Relaxed surfaces of VGeFe6 (R-3m)

Miller indices refer to the conventional cell with roughly a = 4.1 Å, c = 20.0 Å. A slab's termination, or an adsorbate's site, needn't be the most stable one. Unless it was free, the lattice is the bulk crystal's, which may come from another functional.

A (01-18) slab (30 Fe, 5 Ge and 5 V atoms, net moment 60 μB), relaxed in RPBE:
40
Lattice="4.0964 0 0 0 11.5969 0 0 0 22.8466" pbc="T T F"
Ge 2.048 2.891 7.148
Fe 2.048 5.769 7.32
Fe 0 7.206 7.333
V 2.048 8.691 7.326
Fe 2.048 0.055 7.363
Fe 0 1.466 7.367
Fe 0 4.358 7.399
Fe 0 10.161 7.351
Fe 2.048 7.244 9.322
Fe 2.048 10.125 9.304
Ge 0 0.023 9.42
Fe 2.048 1.504 9.395
Fe 0 2.895 9.394
Fe 2.048 4.344 9.363
V 0 5.8 9.371
Fe 0 8.71 9.359
Fe 2.048 0 11.418
V 2.048 2.915 11.423
Fe 0 4.355 11.394
Fe 2.048 5.83 11.429
Fe 0 7.248 11.382
Ge 2.048 8.714 11.423
Fe 0 1.475 11.453
Fe 0 10.179 11.465
Ge 0 5.807 13.427
V 0 0.03 13.476
Fe 2.048 1.486 13.483
Fe 0 2.935 13.453
Fe 2.048 4.326 13.452
Fe 2.048 7.302 13.542
Fe 0 8.717 13.488
Fe 2.048 10.183 13.525
Fe 0 1.473 15.448
Fe 2.048 0.061 15.526
Fe 0 4.364 15.48
Fe 2.048 5.775 15.483
Fe 0 7.266 15.495
V 2.048 8.736 15.52
Fe 0 10.221 15.514
Ge 2.048 2.939 15.698

A (01-18) slab with CH3 added as an adsorbate (1 C, 60 Fe, 10 Ge, 3 H and 10 V atoms, net moment 120.2 μB), relaxed in RPBE with the first 48 atoms held:
84
Lattice="8.1928 0 0 0 11.5969 0 0 0 22.8466" pbc="T T F"
Ge 2.048 2.891 5.898
Ge 6.145 2.891 5.898
Fe 2.048 0.055 6.113
Fe 6.145 0.055 6.113
Fe 0 1.466 6.117
Fe 4.096 1.466 6.117
Fe 0 4.358 6.149
Fe 4.096 4.358 6.149
Fe 2.048 5.769 6.07
Fe 6.145 5.769 6.07
Fe 0 7.206 6.083
Fe 4.096 7.206 6.083
V 2.048 8.691 6.076
V 6.145 8.691 6.076
Fe 0 10.161 6.101
Fe 4.096 10.161 6.101
Fe 2.048 1.504 8.145
Fe 6.145 1.504 8.145
Fe 0 2.895 8.144
Fe 4.096 2.895 8.144
Fe 2.048 4.344 8.113
Fe 6.145 4.344 8.113
V 0 5.8 8.121
V 4.096 5.8 8.121
Fe 2.048 7.244 8.072
Fe 6.145 7.244 8.072
Fe 0 8.71 8.109
Fe 4.096 8.71 8.109
Fe 2.048 10.125 8.054
Fe 6.145 10.125 8.054
Ge 0 0.023 8.17
Ge 4.096 0.023 8.17
Fe 0 4.355 10.144
Fe 4.096 4.355 10.144
Fe 0 7.248 10.132
Fe 4.096 7.248 10.132
Fe 2.048 0 10.168
Fe 6.145 0 10.168
Fe 0 1.475 10.203
Fe 4.096 1.475 10.203
V 2.048 2.915 10.173
V 6.145 2.915 10.173
Fe 2.048 5.83 10.179
Fe 6.145 5.83 10.179
Ge 2.048 8.714 10.173
Ge 6.145 8.714 10.173
Fe 0 10.179 10.215
Fe 4.096 10.179 10.215
V 0 0.027 12.224
V 4.099 0.02 12.231
Fe 2.049 1.486 12.228
Fe 6.143 1.485 12.229
Fe 4.097 2.934 12.206
Fe 8.191 2.935 12.207
Fe 2.053 4.322 12.195
Fe 6.139 4.326 12.198
Ge 0.001 5.796 12.171
Ge 4.095 5.828 12.211
Fe 0.007 8.721 12.228
Fe 4.092 8.709 12.233
Fe 2.045 7.301 12.289
Fe 6.147 7.298 12.279
Fe 2.055 10.18 12.281
Fe 6.139 10.18 12.268
Fe 4.095 1.465 14.202
Fe 8.186 1.468 14.2
Fe 4.095 4.357 14.249
Fe 8.185 4.361 14.24
Fe 2.039 5.755 14.208
Fe 6.136 5.78 14.213
Fe 0.004 7.246 14.228
V 6.218 8.725 14.228
Fe 6.138 0.045 14.263
Fe 2.043 0.068 14.259
Fe 4.082 7.28 14.291
V 2.008 8.714 14.288
Fe 0.006 10.228 14.256
Fe 4.091 10.182 14.297
Ge 2.042 2.93 14.445
Ge 6.142 2.93 14.442
C 3.538 8.642 15.956
H 4.045 7.76 16.413
H 2.523 8.656 16.424
H 4.072 9.522 16.385

A (01-18) slab with CH3 added as an adsorbate (1 C, 60 Fe, 10 Ge, 3 H and 10 V atoms, net moment 119.7 μB), relaxed in RPBE with the first 48 atoms held:
84
Lattice="8.1928 0 0 0 11.5969 0 0 0 22.8466" pbc="T T F"
Ge 2.048 2.891 5.898
Ge 6.145 2.891 5.898
Fe 2.048 0.055 6.113
Fe 6.145 0.055 6.113
Fe 0 1.466 6.117
Fe 4.096 1.466 6.117
Fe 0 4.358 6.149
Fe 4.096 4.358 6.149
Fe 2.048 5.769 6.07
Fe 6.145 5.769 6.07
Fe 0 7.206 6.083
Fe 4.096 7.206 6.083
V 2.048 8.691 6.076
V 6.145 8.691 6.076
Fe 0 10.161 6.101
Fe 4.096 10.161 6.101
Fe 2.048 1.504 8.145
Fe 6.145 1.504 8.145
Fe 0 2.895 8.144
Fe 4.096 2.895 8.144
Fe 2.048 4.344 8.113
Fe 6.145 4.344 8.113
V 0 5.8 8.121
V 4.096 5.8 8.121
Fe 2.048 7.244 8.072
Fe 6.145 7.244 8.072
Fe 0 8.71 8.109
Fe 4.096 8.71 8.109
Fe 2.048 10.125 8.054
Fe 6.145 10.125 8.054
Ge 0 0.023 8.17
Ge 4.096 0.023 8.17
Fe 0 4.355 10.144
Fe 4.096 4.355 10.144
Fe 0 7.248 10.132
Fe 4.096 7.248 10.132
Fe 2.048 0 10.168
Fe 6.145 0 10.168
Fe 0 1.475 10.203
Fe 4.096 1.475 10.203
V 2.048 2.915 10.173
V 6.145 2.915 10.173
Fe 2.048 5.83 10.179
Fe 6.145 5.83 10.179
Ge 2.048 8.714 10.173
Ge 6.145 8.714 10.173
Fe 0 10.179 10.215
Fe 4.096 10.179 10.215
V 0.003 0.021 12.235
V 4.091 0.031 12.223
Fe 6.141 1.488 12.229
Fe 4.092 2.933 12.201
Fe 8.192 2.934 12.202
Fe 2.046 4.324 12.205
Fe 6.137 4.327 12.198
Ge 4.088 5.812 12.186
Ge 8.19 5.807 12.169
Fe 0.001 8.716 12.243
Fe 4.088 8.713 12.232
Fe 2.047 1.472 12.252
Fe 2.043 7.3 12.289
Fe 6.137 7.296 12.279
Fe 2.043 10.176 12.27
Fe 6.152 10.182 12.277
Fe 4.07 1.461 14.204
Fe 8.167 1.491 14.19
Fe 4.074 4.353 14.221
Fe 8.174 4.367 14.223
Fe 2.04 5.788 14.237
Fe 6.119 5.778 14.223
Fe 8.168 7.246 14.235
V 6.149 8.732 14.249
Fe 4.136 10.214 14.241
Fe 2.024 0.04 14.292
Fe 6.132 0.073 14.255
Fe 4.072 7.299 14.252
V 2.03 8.783 14.293
Fe 8.167 10.21 14.313
Ge 2.03 2.938 14.442
Ge 6.117 2.941 14.439
C 1.295 10.233 15.992
H 1.885 9.345 16.35
H 1.875 11.111 16.366
H 0.368 10.216 16.596

A (01-18) slab with CH3 added as an adsorbate (1 C, 60 Fe, 10 Ge, 3 H and 10 V atoms, net moment 120.1 μB), relaxed in RPBE with the first 48 atoms held:
84
Lattice="8.1928 0 0 0 11.5969 0 0 0 22.8466" pbc="T T F"
Ge 2.048 2.891 5.898
Ge 6.145 2.891 5.898
Fe 2.048 0.055 6.113
Fe 6.145 0.055 6.113
Fe 0 1.466 6.117
Fe 4.096 1.466 6.117
Fe 0 4.358 6.149
Fe 4.096 4.358 6.149
Fe 2.048 5.769 6.07
Fe 6.145 5.769 6.07
Fe 0 7.206 6.083
Fe 4.096 7.206 6.083
V 2.048 8.691 6.076
V 6.145 8.691 6.076
Fe 0 10.161 6.101
Fe 4.096 10.161 6.101
Fe 2.048 1.504 8.145
Fe 6.145 1.504 8.145
Fe 0 2.895 8.144
Fe 4.096 2.895 8.144
Fe 2.048 4.344 8.113
Fe 6.145 4.344 8.113
V 0 5.8 8.121
V 4.096 5.8 8.121
Fe 2.048 7.244 8.072
Fe 6.145 7.244 8.072
Fe 0 8.71 8.109
Fe 4.096 8.71 8.109
Fe 2.048 10.125 8.054
Fe 6.145 10.125 8.054
Ge 0 0.023 8.17
Ge 4.096 0.023 8.17
Fe 0 4.355 10.144
Fe 4.096 4.355 10.144
Fe 0 7.248 10.132
Fe 4.096 7.248 10.132
Fe 2.048 0 10.168
Fe 6.145 0 10.168
Fe 0 1.475 10.203
Fe 4.096 1.475 10.203
V 2.048 2.915 10.173
V 6.145 2.915 10.173
Fe 2.048 5.83 10.179
Fe 6.145 5.83 10.179
Ge 2.048 8.714 10.173
Ge 6.145 8.714 10.173
Fe 0 10.179 10.215
Fe 4.096 10.179 10.215
V 0 0.033 12.21
V 4.096 0.021 12.225
Fe 2.051 1.487 12.229
Fe 6.142 1.487 12.229
Fe 0 2.933 12.2
Fe 4.096 2.934 12.202
Fe 2.05 4.321 12.194
Fe 6.143 4.321 12.194
Ge 0 5.808 12.179
Ge 4.096 5.806 12.179
Fe 0 8.711 12.219
Fe 2.046 7.305 12.301
Fe 6.146 7.305 12.301
Fe 4.096 8.719 12.257
Fe 2.051 10.171 12.282
Fe 6.142 10.171 12.282
Fe 0 1.475 14.201
Fe 4.096 1.47 14.198
Fe 0 4.352 14.236
Fe 4.096 4.355 14.235
Fe 2.066 5.749 14.213
Fe 6.127 5.749 14.213
Fe 0 7.202 14.239
Fe 4.096 7.272 14.248
Fe 0 10.298 14.183
Fe 2.066 0.065 14.266
Fe 6.127 0.065 14.266
V 2.011 8.698 14.327
V 6.182 8.698 14.327
Fe 4.096 10.194 14.276
Ge 2.051 2.931 14.446
Ge 6.142 2.931 14.446
C 0 8.376 15.953
H 0.867 9.014 16.28
H 7.326 9.014 16.28
H 0 7.518 16.646

A (01-18) slab (60 Fe, 10 Ge and 10 V atoms, net moment 119.7 μB), relaxed in RPBE with the first 48 atoms held:
80
Lattice="8.1928 0 0 0 11.5969 0 0 0 22.8466" pbc="T T F"
Ge 2.048 2.891 5.898
Ge 6.145 2.891 5.898
Fe 2.048 0.055 6.113
Fe 6.145 0.055 6.113
Fe 0 1.466 6.117
Fe 4.096 1.466 6.117
Fe 0 4.358 6.149
Fe 4.096 4.358 6.149
Fe 2.048 5.769 6.07
Fe 6.145 5.769 6.07
Fe 0 7.206 6.083
Fe 4.096 7.206 6.083
V 2.048 8.691 6.076
V 6.145 8.691 6.076
Fe 0 10.161 6.101
Fe 4.096 10.161 6.101
Fe 2.048 1.504 8.145
Fe 6.145 1.504 8.145
Fe 0 2.895 8.144
Fe 4.096 2.895 8.144
Fe 2.048 4.344 8.113
Fe 6.145 4.344 8.113
V 0 5.8 8.121
V 4.096 5.8 8.121
Fe 2.048 7.244 8.072
Fe 6.145 7.244 8.072
Fe 0 8.71 8.109
Fe 4.096 8.71 8.109
Fe 2.048 10.125 8.054
Fe 6.145 10.125 8.054
Ge 0 0.023 8.17
Ge 4.096 0.023 8.17
Fe 0 4.355 10.144
Fe 4.096 4.355 10.144
Fe 0 7.248 10.132
Fe 4.096 7.248 10.132
Fe 2.048 0 10.168
Fe 6.145 0 10.168
Fe 0 1.475 10.203
Fe 4.096 1.475 10.203
V 2.048 2.915 10.173
V 6.145 2.915 10.173
Fe 2.048 5.83 10.179
Fe 6.145 5.83 10.179
Ge 2.048 8.714 10.173
Ge 6.145 8.714 10.173
Fe 0 10.179 10.215
Fe 4.096 10.179 10.215
V 0.002 0.031 12.225
V 4.097 0.03 12.225
Fe 2.05 1.488 12.234
Fe 6.146 1.487 12.233
Fe 0.001 2.936 12.203
Fe 4.098 2.934 12.202
Fe 2.051 4.326 12.204
Fe 6.145 4.326 12.204
Ge 0.002 5.805 12.175
Ge 4.098 5.808 12.177
Fe 0.001 8.718 12.238
Fe 4.099 8.717 12.239
Fe 2.05 7.302 12.291
Fe 6.147 7.301 12.291
Fe 2.05 10.182 12.275
Fe 6.146 10.184 12.274
Fe 0.003 1.473 14.197
Fe 4.099 1.473 14.197
Fe 0.003 4.366 14.228
Fe 4.099 4.363 14.226
Fe 2.054 5.778 14.234
Fe 6.147 5.776 14.236
Fe 0.004 7.261 14.24
Fe 4.102 7.268 14.245
Fe 2.051 0.061 14.277
Fe 6.148 0.063 14.276
V 2.05 8.737 14.272
V 6.148 8.738 14.27
Fe 0.003 10.224 14.264
Fe 4.1 10.222 14.263
Ge 6.149 2.939 14.45
Ge 2.051 2.939 14.451
